Relaxed crystal structures

Mg3ZnO4 (I4/mmm), relaxed in r2SCAN:
{"group": "I4/mmm", "cell": {"a": 4.221, "c": 16.897}, "sites": [["Zn", "4e", 0, 0, 0.1258], ["Mg", "4c", 0, 0.5, 0], ["Mg", "4d", 0, 0.5, 0.25], ["Mg", "4e", 0, 0, 0.3757], ["O", "2a", 0, 0, 0], ["O", "2b", 0, 0, 0.5], ["O", "4e", 0, 0, 0.2524], ["O", "8g", 0, 0.5, 0.125]]}

Mg3Zn2O5 (C2/m), relaxed in r2SCAN:
{"group": "C2/m", "cell": {"a": 9.927, "b": 2.993, "c": 7.323, "beta": 119.53}, "sites": [["Mg", "2a", 0, 0, 0], ["Zn", "4i", 0.3987, 0, 0.6015], ["Mg", "4i", 0.1967, 0, 0.798], ["O", "2c", 0, 0, 0.5], ["O", "4i", 0.2013, 0, 0.2953], ["O", "4i", 0.3985, 0, 0.0967]]}

Mg3ZnO4 (P4/mmm), relaxed in r2SCAN:
{"group": "P4/mmm", "cell": {"a": 2.986, "c": 8.439}, "sites": [["Zn", "1a", 0, 0, 0], ["Mg", "1b", 0, 0, 0.5], ["Mg", "2h", 0.5, 0.5, 0.2495], ["O", "1c", 0.5, 0.5, 0], ["O", "1d", 0.5, 0.5, 0.5], ["O", "2g", 0, 0, 0.2524]]}
